Relaxed surfaces of Sc3B8Hf3NPbHg2 (P3m1)

Miller indices refer to the conventional cell with roughly a = 3.2 Å, c = 27.1 Å. A slab's termination, or an adsorbate's site, needn't be the most stable one. Unless it was free, the lattice is the bulk crystal's, which may come from another functional.

A (0001) slab (8 B, 3 Hf, 2 Hg, 1 N, 1 Pb and 3 Sc atoms), relaxed in r2SCAN with the first 14 atoms held:
18
Lattice="3.1754 0 0 -1.5877 2.75 0 0 0 39.0213" pbc="T T F"
Sc 0 0 12.46
B 1.588 0.917 14.113
B 0 1.833 14.136
Hf 0 0 15.866
B 1.588 0.917 17.573
B 0 1.833 17.623
Sc 0 0 19.414
N 1.588 0.917 20.675
Hf 0 1.833 22.002
B 0 0 23.709
B 1.588 0.917 23.767
Hf 0 1.833 25.469
B 0 0 27.202
B 1.588 0.917 27.229
Hg 0 0 7.265
Hg 0 1.833 9.991
Sc 0 1.833 28.884
Pb 0 0 31.603

A (01-14) slab (40 B, 15 Hf, 10 Hg, 5 N, 5 Pb and 15 Sc atoms), relaxed in r2SCAN with the first 35 atoms held:
90
Lattice="3.1754 0 0 0 29.1612 0 0 0 28.3878" pbc="T T F"
Hg 1.588 27.285 12.005
Hg 0 24.571 12.121
B 1.588 16.768 12.33
Sc 0 18.67 12.545
B 1.588 6.467 12.566
Hf 1.588 11.26 12.594
Sc 0 8.518 12.721
Sc 1.588 1.041 12.797
B 0 13.24 12.777
B 0 2.938 13.014
Pb 0 21.805 13.247
B 1.588 13.533 13.648
Hf 0 15.509 13.832
B 1.588 3.263 13.871
N 0 10.377 13.943
B 1.588 17.485 14.017
Hf 0 5.232 14.059
B 1.588 7.205 14.245
Hg 0 28.323 14.552
Hg 1.588 25.608 14.668
B 0 17.805 14.877
B 0 7.504 15.113
Hf 0 12.297 15.14
Sc 1.588 19.707 15.092
Sc 0 2.078 15.344
Sc 1.588 9.556 15.267
B 1.588 14.278 15.324
B 1.588 3.976 15.561
Pb 1.588 22.843 15.794
B 0 14.57 16.194
B 0 4.3 16.418
Hf 1.588 16.546 16.379
N 1.588 11.415 16.49
Hf 1.588 6.27 16.606
B 0 18.522 16.564
Sc 1.588 28.574 7.392
Hf 1.588 9.396 7.656
B 0 11.189 7.831
B 0 0.904 8.11
B 1.588 11.534 8.565
Hg 0 26.342 8.711
B 1.588 1.273 8.827
N 0 8.39 8.776
Hf 0 13.477 8.788
Hf 0 3.238 9.014
B 1.588 15.247 9.089
B 1.588 4.968 9.337
Hg 1.588 23.694 9.438
B 0 15.68 9.797
Sc 1.588 17.538 9.96
B 0 5.404 10.05
Sc 1.588 7.465 10.059
Hf 0 10.242 10.117
B 1.588 12.237 10.254
Pb 1.588 20.601 10.265
Sc 0 29.155 10.272
B 1.588 1.913 10.495
B 0 12.525 11.108
B 0 2.263 11.323
N 1.588 9.319 11.409
Hf 1.588 14.467 11.355
B 0 16.433 11.479
Hf 1.588 4.202 11.593
B 0 6.178 11.7
B 0 8.208 16.792
Hg 1.588 0.174 17.131
B 1.588 18.854 17.411
B 1.588 8.507 17.638
Sc 0 20.81 17.629
Sc 0 10.557 17.736
Hg 0 26.693 17.712
Hf 1.588 13.335 17.778
B 0 15.326 17.916
Sc 1.588 3.166 18.001
B 0 5.063 18.124
B 1.588 15.761 18.636
B 1.588 5.517 18.839
Hf 0 17.553 18.893
Pb 0 23.852 18.924
N 0 12.373 19.041
Hf 0 7.289 19.127
B 1.588 19.522 19.092
B 1.588 9.241 19.333
Hg 0 1.185 19.818
B 0 19.9 19.789
B 0 9.625 20.003
Sc 1.588 11.461 20.257
Sc 1.588 21.407 20.578
Hg 1.588 27.429 20.644
Pb 1.588 24.443 21.823

A (10-13) slab (32 B, 12 Hf, 8 Hg, 4 N, 4 Pb and 12 Sc atoms), relaxed in r2SCAN with the first 28 atoms held:
72
Lattice="3.1754 0 0 1.5877 28.239 0 0 0 25.3712" pbc="T T F"
Sc 1.588 15.441 10.789
B 1.588 3.554 10.992
B 1.588 9.958 11.031
B 3.175 13.592 11.183
Hf 3.175 1.654 11.37
Hf 3.175 8.057 11.409
Hg 3.175 21.088 11.556
B 3.175 27.97 11.741
N 1.588 6.521 11.898
B 1.588 13.298 12.052
Sc 3.175 5.047 12.407
Hf 3.175 11.374 12.422
B 1.588 27.681 12.611
B 1.588 3.067 12.76
B 1.588 9.477 12.801
Sc 3.175 25.832 13.005
Hg 1.588 23.267 13.18
Pb 1.588 17.429 13.314
Sc 3.175 14.638 13.419
B 3.175 2.751 13.622
B 3.175 9.154 13.661
B 1.588 12.789 13.813
Hf 1.588 0.851 14
Hf 1.588 7.254 14.039
Hg 1.588 20.285 14.186
B 1.588 27.167 14.371
N 3.175 5.717 14.528
B 3.175 12.495 14.682
Pb 1.588 18.845 7.383
Hg 1.588 24.874 7.64
B 1.588 4.387 7.824
Sc 3.175 27.413 7.817
B 1.588 10.846 7.864
Sc 3.175 15.943 7.868
Hg 1.588 21.94 7.952
B 3.175 4.252 8.27
B 3.175 10.731 8.356
B 1.588 14.453 8.699
Hf 1.588 2.326 8.837
Hf 1.588 8.793 8.911
B 3.175 0.448 9.15
N 3.175 7.342 9.266
B 3.175 14.13 9.439
Sc 1.588 5.876 9.724
Hf 1.588 12.212 9.771
B 1.588 0.186 10.006
B 3.175 3.843 10.144
B 3.175 10.286 10.171
Pb 3.175 18.33 10.248
Hg 3.175 24.021 10.436
Sc 1.588 26.58 10.373
Sc 1.588 4.206 14.971
Hf 1.588 10.529 14.985
B 3.175 26.877 15.235
B 3.175 2.316 15.373
B 3.175 8.669 15.429
Sc 1.588 24.97 15.691
Sc 1.588 13.736 16.115
B 1.588 2.024 16.212
Pb 3.175 16.494 16.179
B 1.588 8.337 16.257
Hg 3.175 22.427 16.29
B 3.175 11.892 16.434
Hf 3.175 0.148 16.557
Hf 3.175 6.397 16.586
Hg 3.175 19.509 16.9
B 3.175 26.447 17.071
N 1.588 4.97 17.189
B 1.588 11.49 17.171
Sc 3.175 3.509 17.484
B 1.588 26.324 17.548
Hf 3.175 9.809 17.563

A (01-13) slab (32 B, 12 Hf, 8 Hg, 4 N, 4 Pb and 12 Sc atoms), relaxed in r2SCAN with the first 32 atoms held:
72
Lattice="3.1754 0 0 -1.5877 28.239 0 0 0 26.859" pbc="T T F"
B 0 12.959 11.21
B 1.588 2.923 11.4
Sc 0 18.387 11.469
Hg 0 24.302 11.579
Hg 1.588 27.016 11.708
Hf 0 4.868 11.765
B 1.588 6.816 12.128
N 0 10.002 12.113
B 1.588 13.171 12.104
Hf 0 15.123 12.466
Pb 0 21.446 12.451
Sc 0 1.61 12.76
B 1.588 17.074 12.829
B 0 7.035 13.02
B 1.588 3.481 13.147
Sc 1.588 9.064 13.358
Hf 0 11.806 13.479
B 0 17.315 13.713
B 1.588 13.762 13.84
B 0 3.727 14.03
Sc 1.588 19.19 14.099
Hg 1.588 25.105 14.209
Hg 0 27.819 14.338
Hf 1.588 5.671 14.395
N 1.588 10.806 14.743
B 0 13.975 14.734
B 0 7.619 14.758
Hf 1.588 15.926 15.096
Pb 1.588 22.25 15.081
Sc 1.588 2.414 15.39
B 0 17.877 15.459
B 1.588 7.839 15.65
Sc 0 0.475 7.2
B 1.588 1.895 8.058
Hg 0 26.363 8.275
Hf 0 10.388 8.375
B 1.588 12.162 8.702
B 0 2.188 8.811
Hg 1.588 23.752 8.83
Hf 1.588 4.136 9.16
N 1.588 9.292 9.406
B 0 12.435 9.465
B 0 5.836 9.618
Pb 1.588 20.728 9.597
Hf 1.588 14.371 9.864
Sc 1.588 0.778 10.117
B 0 16.107 10.324
B 1.588 6.204 10.392
B 0 2.668 10.534
Sc 0 8.257 10.607
Hf 1.588 11.01 10.906
B 1.588 16.484 11.081
B 0 4.329 15.777
Sc 0 9.843 15.912
Hf 1.588 12.592 16.192
B 1.588 18.119 16.328
B 1.588 4.711 16.54
B 0 14.564 16.498
Sc 0 20.014 16.745
Hf 0 6.449 16.995
Hg 0 0.349 17.051
B 1.588 14.927 17.259
B 1.588 8.388 17.395
N 0 11.527 17.374
Hg 0 25.804 17.391
Hf 0 16.665 17.691
B 0 8.707 18.097
B 1.588 18.596 18.056
Pb 0 22.844 18.4
Sc 1.588 10.517 18.508
B 0 18.89 18.804
Sc 1.588 20.323 19.675

A (10-12) slab (32 B, 12 Hf, 8 Hg, 4 N, 4 Pb and 12 Sc atoms), relaxed in r2SCAN with the first 28 atoms held:
72
Lattice="3.1754 0 0 0 27.5614 0 0 0 26.3668" pbc="T T F"
Hg 1.588 21.058 11.1
B 1.588 3.782 11.324
B 1.588 13.561 11.444
B 0 0.16 11.521
B 0 9.928 11.64
Sc 1.588 25.919 12.09
B 0 3.55 12.212
Hf 1.588 8.072 12.197
B 0 13.351 12.337
Hg 0 23.382 12.509
Hf 1.588 1.695 12.769
N 0 6.59 12.831
Hf 1.588 11.47 12.889
Pb 0 17.584 13.199
B 0 27.378 13.322
B 0 9.619 13.448
Sc 1.588 5.171 13.477
Sc 1.588 14.815 13.57
Hg 0 20.509 13.795
B 0 3.233 14.018
B 0 13.012 14.139
B 1.588 27.173 14.216
B 1.588 9.379 14.334
Sc 0 25.37 14.784
B 1.588 3.001 14.906
Hf 0 7.524 14.892
B 1.588 12.802 15.031
Hg 1.588 22.833 15.203
Pb 0 18.42 7.164
Hf 1.588 12.412 7.626
Sc 1.588 15.71 7.992
B 0 10.733 8.175
Hg 0 21.283 8.215
B 0 0.684 8.318
B 1.588 0.616 8.801
B 0 14.012 8.751
B 1.588 10.434 8.92
B 0 4.178 8.99
Hg 1.588 23.754 9.34
Sc 0 26.277 9.448
B 1.588 4.097 9.463
Hf 0 8.664 9.619
B 1.588 13.827 9.624
Hf 0 2.162 10.109
N 1.588 7.226 10.125
Pb 1.588 18.148 10.084
Hf 0 12.009 10.252
B 1.588 0.289 10.633
Sc 0 5.813 10.731
B 1.588 10.177 10.775
Sc 0 15.37 10.782
Hf 0 1.155 15.426
N 1.588 6.073 15.554
Hf 0 10.859 15.601
B 1.588 26.866 16.009
Sc 0 4.585 16.132
Pb 1.588 17.126 16.142
B 1.588 9.042 16.211
Sc 0 14.392 16.207
B 1.588 2.707 16.694
B 0 8.687 16.949
B 1.588 12.47 16.873
Hg 1.588 20.072 16.937
B 0 26.673 16.887
B 0 12.41 17.346
B 0 2.447 17.548
Hf 1.588 6.935 17.528
Sc 1.588 24.932 17.525
Hf 1.588 0.665 18.018
Hg 0 22.482 18.148
N 0 5.5 18.264
Sc 1.588 4.1 18.695

A (01-11) slab (32 B, 12 Hf, 8 Hg, 4 N, 4 Pb and 12 Sc atoms), relaxed in r2SCAN with the first 30 atoms held:
72
Lattice="3.1754 0 0 -1.5877 27.1467 0 0 0 26.0041" pbc="T T F"
B 0 5.511 11.031
B 1.588 15.161 10.969
Hg 0 22.494 11.144
B 1.588 11.716 11.32
B 0 2.042 11.384
Pb 0 19.524 11.447
N 1.588 8.64 11.633
Hg 1.588 25.132 11.797
B 1.588 5.554 11.948
B 0 15.226 11.884
B 0 11.751 12.238
B 1.588 2.112 12.298
Sc 1.588 16.991 12.626
Sc 0 7.479 12.673
Hf 0 3.949 13.032
Hf 1.588 13.596 12.972
Hf 1.588 10.146 13.323
Sc 0 0.561 13.378
B 0 15.439 13.705
B 1.588 5.79 13.766
Hg 1.588 22.773 13.88
B 1.588 2.321 14.12
B 0 11.994 14.056
Pb 1.588 19.802 14.182
N 0 8.919 14.369
Hg 0 25.41 14.533
B 1.588 15.505 14.62
B 0 5.833 14.683
B 0 2.391 15.034
B 1.588 12.03 14.974
Hf 1.588 13.091 7.633
Sc 0 0.361 7.746
Hf 1.588 9.686 8.008
B 0 14.68 8.347
Hg 1.588 22.375 8.341
Hg 0 25.02 8.369
Pb 1.588 19.318 8.482
B 0 11.483 8.621
B 1.588 5.213 8.686
B 1.588 1.623 8.823
N 0 8.49 8.829
B 1.588 14.906 9.145
B 0 5.266 9.158
B 1.588 11.525 9.525
B 0 1.789 9.612
Sc 0 16.704 9.776
Sc 1.588 7.282 9.875
Hf 1.588 3.598 10.337
Hf 0 13.307 10.306
Hf 0 9.913 10.614
Sc 1.588 0.211 10.695
Sc 0 17.33 15.319
Sc 1.588 7.703 15.369
Hf 1.588 4.243 15.686
Hf 0 13.93 15.685
Hf 0 10.315 16.102
Sc 1.588 0.869 16.238
B 1.588 15.742 16.393
B 0 6.043 16.479
B 0 2.663 16.846
B 1.588 12.271 16.864
N 1.588 9.098 17.114
Hg 0 22.92 17.128
B 0 15.906 17.181
B 1.588 6.075 17.355
B 0 12.316 17.352
Hg 1.588 25.657 17.358
Pb 0 19.849 17.464
B 1.588 2.898 17.65
Sc 0 7.943 17.992
Sc 1.588 17.169 18.276
Hf 0 4.469 18.366

A (01-11) slab (32 B, 12 Hf, 8 Hg, 4 N, 4 Pb and 12 Sc atoms), relaxed in r2SCAN with the first 28 atoms held:
72
Lattice="3.1754 0 0 -1.5877 27.1467 0 0 0 25.6528" pbc="T T F"
Hg 0 22.494 10.793
B 0 2.042 11.033
B 1.588 11.716 10.969
Pb 0 19.524 11.095
N 1.588 8.64 11.282
Hg 1.588 25.132 11.446
B 0 15.226 11.533
B 1.588 5.554 11.596
B 1.588 2.112 11.947
B 0 11.751 11.887
Sc 0 7.479 12.322
Sc 1.588 16.991 12.275
Hf 1.588 13.596 12.62
Hf 0 3.949 12.681
Sc 0 0.561 13.026
Hf 1.588 10.146 12.972
B 1.588 5.79 13.415
B 0 15.439 13.354
Hg 1.588 22.773 13.529
B 0 11.994 13.705
B 1.588 2.321 13.768
Pb 1.588 19.802 13.831
N 0 8.919 14.018
Hg 0 25.41 14.182
B 0 5.833 14.332
B 1.588 15.505 14.269
B 1.588 12.03 14.623
B 0 2.391 14.683
Sc 0 0.406 7.374
Hf 1.588 9.74 7.672
Hg 1.588 22.462 7.983
Hg 0 25.076 7.993
Pb 1.588 19.417 8.14
B 1.588 5.222 8.336
B 0 11.391 8.345
B 0 14.911 8.261
B 1.588 1.648 8.471
N 0 8.493 8.51
B 0 5.275 8.807
B 1.588 14.967 8.753
B 1.588 11.491 9.168
B 0 1.803 9.262
Sc 1.588 7.295 9.516
Sc 0 16.841 9.509
Hf 0 13.293 9.906
Hf 1.588 3.606 9.989
Sc 1.588 0.217 10.331
Hf 0 9.885 10.302
B 1.588 15.197 10.617
B 0 5.532 10.688
Sc 1.588 7.732 15.018
Sc 0 17.275 15.075
Hf 1.588 4.254 15.335
Hf 0 13.875 15.285
Hf 0 10.391 15.762
Sc 1.588 0.879 15.891
B 0 6.064 16.128
B 1.588 15.634 16.082
B 1.588 12.251 16.443
B 0 2.675 16.496
Hg 0 23.007 16.716
N 1.588 9.14 16.772
B 1.588 6.096 17.004
B 0 15.717 16.958
Hg 1.588 25.699 17.025
Pb 0 19.963 17.057
B 0 12.463 17.242
B 1.588 2.913 17.299
Sc 0 7.984 17.627
Sc 1.588 17.347 17.815
Hf 0 4.486 18.012
Hf 1.588 14.05 17.951

A (10-10) slab (32 B, 12 Hf, 8 Hg, 4 N, 4 Pb and 12 Sc atoms), relaxed in r2SCAN with the first 36 atoms held:
72
Lattice="3.1754 0 0 0 27.007 0 0 0 28.7498" pbc="T T F"
Sc 0 0.004 12.083
Hf 0 3.41 12.083
Sc 0 6.958 12.083
B 0 11.252 12.083
B 0 14.745 12.083
Pb 0 19.065 12.083
Hg 0 22.05 12.083
B 1.588 1.679 13
B 1.588 5.167 13
Hf 1.588 9.545 13
Hf 1.588 13.013 13
Sc 1.588 16.425 13
Hg 1.588 24.608 13
B 0 1.657 13.917
B 0 5.116 13.917
N 0 8.218 13.917
B 0 11.31 13.917
B 0 14.772 13.917
Sc 1.588 0.004 14.833
Hf 1.588 3.41 14.833
Sc 1.588 6.958 14.833
B 1.588 11.252 14.833
B 1.588 14.745 14.833
Pb 1.588 19.065 14.833
Hg 1.588 22.05 14.833
B 0 1.679 15.75
B 0 5.167 15.75
Hf 0 9.545 15.75
Hf 0 13.013 15.75
Sc 0 16.425 15.75
Hg 0 24.608 15.75
B 1.588 1.657 16.667
B 1.588 5.116 16.667
N 1.588 8.218 16.667
B 1.588 11.31 16.667
B 1.588 14.772 16.667
Hf 1.588 12.937 7.647
B 0 11.344 8.544
B 0 14.485 8.509
B 1.588 11.225 9.337
B 1.588 14.67 9.333
Sc 0 16.35 10.207
Hf 0 9.573 10.37
Hf 0 12.996 10.355
B 0 1.672 10.589
B 0 5.125 10.586
B 1.588 1.673 11.108
B 1.588 5.134 11.088
N 1.588 8.286 11.16
B 1.588 11.3 11.19
B 1.588 14.766 11.179
Sc 0 6.91 17.546
B 0 11.109 17.501
B 0 14.87 17.468
Sc 0 0.008 17.637
Hf 0 3.409 17.55
Pb 0 18.893 18.02
Hg 0 21.964 18.051
Hf 1.588 9.508 18.421
B 1.588 1.711 18.504
B 1.588 5.185 18.479
Hg 1.588 24.604 18.61
Sc 1.588 16.005 18.719
B 0 1.718 19.409
B 0 5.109 19.368
N 0 8.25 19.44
Sc 1.588 6.969 20.147
Hf 1.588 3.456 20.193
Sc 1.588 0.114 20.383
Pb 1.588 18.584 20.913
Hg 1.588 21.856 21.1
Hg 0 24.774 21.528

A (10-10) slab (48 B, 18 Hf, 12 Hg, 6 N, 6 Pb and 18 Sc atoms), relaxed in r2SCAN with the first 36 atoms held:
108
Lattice="3.1754 0 0 0 27.007 0 0 0 34.2497" pbc="T T F"
Sc 1.588 0.004 14.833
Hf 1.588 3.41 14.833
Sc 1.588 6.958 14.833
B 1.588 11.252 14.833
B 1.588 14.745 14.833
Pb 1.588 19.065 14.833
Hg 1.588 22.05 14.833
B 0 1.679 15.75
B 0 5.167 15.75
Hf 0 9.545 15.75
Hf 0 13.013 15.75
Sc 0 16.425 15.75
Hg 0 24.608 15.75
B 1.588 1.657 16.667
B 1.588 5.116 16.667
N 1.588 8.218 16.667
B 1.588 11.31 16.667
B 1.588 14.772 16.667
Sc 0 0.004 17.583
Hf 0 3.41 17.583
Sc 0 6.958 17.583
B 0 11.252 17.583
B 0 14.745 17.583
Pb 0 19.065 17.583
Hg 0 22.05 17.583
B 1.588 1.679 18.5
B 1.588 5.167 18.5
Hf 1.588 9.545 18.5
Hf 1.588 13.013 18.5
Sc 1.588 16.425 18.5
Hg 1.588 24.608 18.5
B 0 1.657 19.416
B 0 5.116 19.416
N 0 8.218 19.416
B 0 11.31 19.416
B 0 14.772 19.416
Hf 1.588 12.9 7.658
B 0 14.434 8.513
B 0 11.332 8.582
B 1.588 14.623 9.333
B 1.588 11.234 9.377
Sc 0 16.311 10.135
Hf 0 9.619 10.39
Hf 0 12.989 10.385
B 0 1.557 10.676
B 0 5.094 10.651
B 1.588 5.116 11.128
B 1.588 1.58 11.169
N 1.588 8.312 11.162
B 1.588 11.315 11.238
B 1.588 14.764 11.18
Pb 0 18.981 11.619
Sc 0 7.06 12.026
Hg 0 21.928 12.008
Hf 0 3.344 12.148
B 0 11.247 12.139
B 0 14.771 12.093
Sc 0 26.862 12.168
Hg 1.588 24.43 12.706
B 1.588 1.61 13.035
B 1.588 5.187 13.015
Sc 1.588 16.47 12.954
Hf 1.588 9.571 13.051
Hf 1.588 13.029 13.052
B 0 1.62 13.943
B 0 5.122 13.911
N 0 8.223 13.927
B 0 11.318 13.947
B 0 14.814 13.92
Hf 1.588 3.397 20.33
Sc 1.588 6.94 20.322
B 1.588 11.259 20.33
B 1.588 14.766 20.332
Sc 1.588 26.99 20.343
Pb 1.588 19.156 20.506
Hg 1.588 22.132 20.514
B 0 1.656 21.242
B 0 5.172 21.207
Hf 0 9.524 21.189
Sc 0 16.516 21.224
Hf 0 13.015 21.312
Hg 0 24.591 21.397
B 1.588 1.644 22.149
B 1.588 5.127 22.102
B 1.588 14.813 22.148
N 1.588 8.26 22.152
B 1.588 11.313 22.216
B 0 14.929 22.941
Hf 0 3.418 23.028
Sc 0 6.92 23.016
B 0 11.093 22.994
Sc 0 0.014 23.16
Hg 0 21.993 23.549
Pb 0 18.921 23.605
B 1.588 5.202 23.933
Hf 1.588 9.497 23.911
B 1.588 1.732 23.998
Sc 1.588 16.06 24.197
Hg 1.588 24.637 24.285
B 0 5.127 24.823
B 0 1.749 24.898
N 0 8.247 24.921
Sc 1.588 6.963 25.621
Hf 1.588 3.494 25.667
Sc 1.588 0.197 25.929
Pb 1.588 18.597 26.48
Hg 1.588 21.873 26.584
Hg 0 24.944 27.164

A (01-12) slab (32 B, 12 Hf, 8 Hg, 4 N, 4 Pb and 12 Sc atoms), relaxed in r2SCAN with the first 30 atoms held:
72
Lattice="3.1754 0 0 0 27.5614 0 0 0 27.0855" pbc="T T F"
Sc 0 7.915 11.502
Hg 0 25.942 11.572
B 1.588 2.538 11.661
B 0 15.939 11.739
Pb 1.588 20.327 11.78
Hf 1.588 10.633 11.884
Hf 0 4.438 12.21
B 0 12.546 12.43
B 1.588 16.095 12.642
B 1.588 6.343 12.757
Sc 0 1.101 12.889
N 0 9.516 13.046
Sc 0 17.924 13.205
B 1.588 12.672 13.339
B 1.588 2.926 13.453
B 0 6.477 13.665
Hf 0 14.58 13.886
Hg 0 23.802 13.879
Sc 1.588 8.464 14.196
Hg 1.588 26.491 14.267
B 0 3.087 14.356
B 1.588 16.487 14.433
Pb 0 20.876 14.475
Hf 0 11.182 14.578
Hf 1.588 4.987 14.904
B 1.588 13.094 15.124
B 0 16.643 15.337
B 0 6.892 15.452
Sc 1.588 1.65 15.584
N 1.588 10.065 15.741
Sc 0 0.515 7.24
Hg 1.588 25.618 8.039
B 1.588 1.843 8.234
Hg 0 22.951 8.316
Hf 0 13.525 8.627
Pb 0 19.885 8.845
B 0 2.061 9.013
B 1.588 15.182 9.178
Hf 0 10.127 9.355
Hf 1.588 3.968 9.549
B 1.588 12.011 9.762
B 0 15.49 9.948
Sc 1.588 0.529 10.173
B 0 5.613 10.174
N 1.588 9.029 10.291
Sc 1.588 17.353 10.394
B 0 12.15 10.657
B 0 2.368 10.774
B 1.588 5.901 10.98
Hg 1.588 23.337 11.074
Hf 1.588 14.014 11.259
Sc 1.588 18.528 15.854
B 0 13.2 16.044
B 0 3.513 16.142
B 1.588 6.992 16.338
Hf 1.588 15.178 16.558
Sc 0 8.957 16.809
B 1.588 3.809 16.939
Hg 0 27.031 17.046
B 0 17.052 17.077
Hg 1.588 24.265 17.058
Hf 1.588 11.613 17.349
Hf 0 5.486 17.565
Pb 1.588 21.247 17.738
B 1.588 17.292 17.846
B 0 13.639 17.9
B 1.588 7.373 18.128
N 0 10.486 18.42
B 1.588 13.735 18.377
Sc 0 18.655 18.81
B 0 7.617 18.865
Sc 1.588 9.349 19.466

A (01-13) slab (32 B, 12 Hf, 8 Hg, 4 N, 4 Pb and 12 Sc atoms), relaxed in r2SCAN with the first 32 atoms held:
72
Lattice="3.1754 0 0 -1.5877 28.239 0 0 0 27.4488" pbc="T T F"
B 1.588 12.155 11.504
B 0 2.12 11.694
Sc 1.588 17.583 11.763
Hg 1.588 23.498 11.873
Hg 0 26.213 12.002
Hf 1.588 4.064 12.059
B 0 6.012 12.422
N 1.588 9.199 12.407
B 0 12.368 12.398
Pb 1.588 20.643 12.745
Hf 1.588 14.319 12.76
Sc 1.588 0.807 13.054
B 0 16.27 13.122
B 1.588 6.232 13.314
B 0 2.677 13.441
Sc 0 8.261 13.652
Hf 1.588 11.003 13.773
B 1.588 16.512 14.007
B 0 12.959 14.134
B 1.588 2.923 14.324
Sc 0 18.387 14.393
Hg 0 24.302 14.503
Hg 1.588 27.016 14.632
Hf 0 4.868 14.689
N 0 10.002 15.037
B 1.588 13.171 15.028
B 1.588 6.816 15.052
Hf 0 15.123 15.39
Pb 0 21.446 15.375
Sc 0 1.61 15.684
B 1.588 17.074 15.752
B 0 7.035 15.944
Hf 1.588 12.784 7.62
B 0 14.506 8.013
Hf 1.588 9.529 8.645
B 1.588 14.865 8.751
B 0 11.417 8.901
Sc 0 16.709 9.104
N 0 8.521 9.678
B 1.588 11.622 9.781
Pb 0 19.744 9.76
B 1.588 5.303 10.137
Hf 0 13.522 10.2
Sc 0 0.219 10.318
B 1.588 15.467 10.504
B 0 5.436 10.604
Sc 1.588 7.536 10.945
B 1.588 1.774 10.953
Hf 0 10.256 11.158
B 0 15.723 11.376
B 1.588 3.466 16.083
Sc 1.588 9.001 16.253
Hf 0 11.705 16.469
B 0 17.415 16.486
B 1.588 13.754 16.854
B 0 3.711 16.957
Hf 1.588 5.663 17.237
Sc 1.588 18.968 17.222
B 0 13.89 17.334
Hg 0 27.817 17.314
Hg 1.588 25.08 17.547
B 0 7.584 17.664
N 1.588 10.698 17.696
Pb 1.588 22.108 18.261
Sc 1.588 2.47 18.407
B 1.588 7.782 18.518
B 0 4.339 18.681
Sc 0 9.742 18.78
B 1.588 4.719 19.426
Hf 0 6.404 19.82
Hg 0 0.575 20.192
Hg 0 26.065 20.316

A (10-11) slab (32 B, 12 Hf, 8 Hg, 4 N, 4 Pb and 12 Sc atoms), relaxed in r2SCAN with the first 31 atoms held:
72
Lattice="3.1754 0 0 1.5877 27.1467 0 0 0 27.1538" pbc="T T F"
B 1.588 14.232 11.326
Sc 3.175 6.365 11.446
Hg 3.175 24.11 11.41
B 1.588 1.021 11.824
B 3.175 10.637 11.881
B 1.588 4.49 12.177
B 3.175 14.112 12.235
Hf 1.588 8.846 12.62
B 3.175 0.905 12.733
Pb 3.175 18.409 12.673
Hf 1.588 12.296 12.972
Hg 3.175 21.38 12.975
B 3.175 4.347 13.084
Sc 1.588 15.691 13.317
N 3.175 7.433 13.398
Sc 3.175 26.314 13.478
B 3.175 10.509 13.711
Hf 1.588 2.556 13.823
B 3.175 13.954 14.062
Hg 1.588 23.832 14.146
Sc 1.588 6.086 14.182
B 3.175 0.742 14.559
B 1.588 10.358 14.617
B 3.175 4.211 14.913
B 1.588 13.833 14.971
Hf 3.175 8.567 15.356
Pb 1.588 18.131 15.409
B 1.588 0.627 15.469
Hf 3.175 12.017 15.707
Hg 1.588 21.101 15.711
B 1.588 4.069 15.819
Hf 1.588 12.691 7.641
Sc 1.588 15.977 7.764
B 3.175 11.068 8.36
B 3.175 14.375 8.615
B 1.588 10.847 9.129
Pb 1.588 18.626 9.385
B 3.175 1.184 9.465
B 1.588 14.291 9.504
B 3.175 4.65 9.795
B 1.588 1.148 9.965
Hf 3.175 9.136 10.013
Hg 1.588 21.614 10.199
B 1.588 4.618 10.286
Hf 3.175 12.554 10.301
Sc 3.175 15.964 10.478
N 1.588 7.773 10.669
Sc 1.588 26.498 10.79
B 1.588 10.786 10.997
Hf 3.175 2.785 11.133
Sc 3.175 15.529 16.039
N 1.588 7.2 16.161
Sc 1.588 26.049 16.283
Hf 3.175 2.293 16.524
B 1.588 10.227 16.501
B 1.588 13.677 16.845
Sc 3.175 5.778 16.88
Hg 3.175 23.579 17.087
B 1.588 0.52 17.302
B 3.175 9.955 17.274
B 3.175 13.667 17.338
B 1.588 3.971 17.626
Hf 1.588 8.269 18.034
B 3.175 0.431 18.199
Pb 3.175 18.015 18.331
B 3.175 3.804 18.502
Hg 3.175 21.007 18.808
N 3.175 6.912 18.908
Sc 3.175 25.951 19.07
Hf 1.588 2.09 19.16
Sc 1.588 5.562 19.476
Hg 1.588 23.576 19.989
